Relaxed structures: Cmce BaB2Se6(001) on Fd-3m Si(110)

1 cell of BaB2Se6(001) on 2 of Si(110), with [110] along [1-1-2]; the film is strained by −0.2% and −3.7% in the plane and +1.2% along its normal. The learned potential PET-MAD placed the film on the substrate, for up to three pairs of terminations. DFT then relaxed up to 6 Å on each side of the interface, with the rest of the substrate held and the rest of the film rigid, and the same atoms of each slab alone.

The interface (8 B, 4 Ba, 4 H, 24 Se and 48 Si atoms), relaxed in r2SCAN+rVV10:
88
Lattice="3.8403 5.431 0 -3.8403 5.431 0 0 0 56" pbc="T T F"
H 0.008 2.223 6.64
H -1.909 4.58 6.64
H 1.932 4.58 6.64
H 0.008 7.654 6.64
Si 0.008 1.355 7.857
Si -1.913 5.451 7.856
Si 1.927 5.451 7.856
Si 0.008 6.786 7.857
Si 0.006 2.723 9.756
Si -1.913 4.077 9.755
Si 1.927 4.077 9.755
Si 0.006 8.154 9.756
Si 0.004 1.359 11.669
Si -1.918 5.435 11.67
Si 1.922 5.435 11.67
Si 0.004 6.79 11.669
Si 0 2.716 13.583
Si -1.92 4.073 13.583
Si 1.92 4.073 13.583
Si 0 8.146 13.583
Si 0 1.358 15.503
Si -1.92 5.431 15.503
Si 1.92 5.431 15.503
Si 0 6.789 15.503
Si 0 2.716 17.424
Si -1.92 4.073 17.424
Si 1.92 4.073 17.424
Si 0 8.146 17.424
Si 0 1.358 19.344
Si -1.92 5.431 19.344
Si 1.92 5.431 19.344
Si 0 6.789 19.344
Si 0 2.716 21.264
Si -1.92 4.073 21.264
Si 1.92 4.073 21.264
Si 0 8.146 21.264
Si 0 1.358 23.184
Si -1.92 5.431 23.184
Si 1.92 5.431 23.184
Si 0 6.789 23.184
Si -0.021 2.694 25.142
Si -1.925 4.069 25.058
Si 1.908 4.058 25.139
Si 0.004 8.148 25.1
Si -1.97 5.481 26.906
Si 0.003 6.715 26.976
Si -0.028 1.417 27.134
Si 1.941 5.404 27.102
Si -1.793 4.042 28.689
Si 0.045 8.242 28.736
Si 1.778 3.836 28.9
Si -0.117 2.493 29.265
Se -2.364 5.461 30.418
Se 0.462 7.441 30.933
Se 2.272 4.679 31.153
B -0.88 5.996 31.633
B -0.549 8.661 32.371
Se 0.291 4.588 32.531
Se -1.672 7.154 33.123
Ba -1.064 1.68 33.23
Se 0.535 9.586 33.767
Se -0.384 3.565 35.994
Se 1.812 5.861 36.484
Se -2.037 6.737 36.489
B 0.39 2.351 37.48
B 0.388 4.81 37.459
Ba 0.388 9.012 37.472
Se -1.02 5.865 38.446
Se 2.812 6.724 38.456
Se 1.156 3.595 38.95
Se 1.15 9.023 41.196
Se 2.818 5.866 41.703
Se -1.031 6.723 41.693
Ba 0.382 3.583 42.677
B 0.387 7.78 42.67
B 0.386 10.239 42.688
Se -2.026 5.851 43.665
Se 1.802 6.739 43.662
Se -0.388 8.995 44.155
Se -0.199 3.562 46.358
Se 1.84 5.957 46.944
Se -1.997 6.595 46.943
Ba 0.446 8.992 47.592
B 0.501 2.337 47.891
B 0.499 4.784 47.894
Se -0.992 1.431 48.897
Se -0.997 5.691 48.9
Se 1.352 3.56 49.306

The strained slab of Cmce BaB2Se6(001) alone (8 B, 4 Ba and 24 Se atoms), relaxed in r2SCAN+rVV10:
36
Lattice="3.8403 5.431 0 -3.8403 5.431 0 0 0 32" pbc="T T F"
Se -2.541 3.623 6.782
Se 2.786 5.767 7.176
Se -1.053 6.91 7.178
B -3.41 4.841 8.191
B 0.432 7.836 8.191
Ba 0.383 3.623 8.469
Se -2.06 6.011 9.136
Se 1.782 6.666 9.135
Se -0.3 9.054 9.721
Se -0.443 3.623 11.918
Se 1.753 5.92 12.408
Se -2.097 6.795 12.413
B 0.33 2.409 13.404
B 0.329 4.869 13.384
Ba 0.328 9.07 13.396
Se -1.079 5.924 14.37
Se 2.753 6.783 14.381
Se 1.096 3.654 14.874
Se 1.091 9.082 17.121
Se 2.759 5.924 17.627
Se -1.09 6.781 17.617
Ba 0.323 3.642 18.601
B 0.328 7.839 18.594
B 0.326 10.297 18.613
Se -2.086 5.909 19.589
Se 1.743 6.797 19.587
Se -0.447 9.054 20.079
Se -0.258 3.62 22.283
Se 1.78 6.015 22.868
Se -2.056 6.653 22.867
Ba 0.387 9.05 23.516
B 0.442 2.396 23.815
B 0.439 4.842 23.818
Se -1.052 1.489 24.822
Se -1.056 5.749 24.824
Se 1.293 3.619 25.231
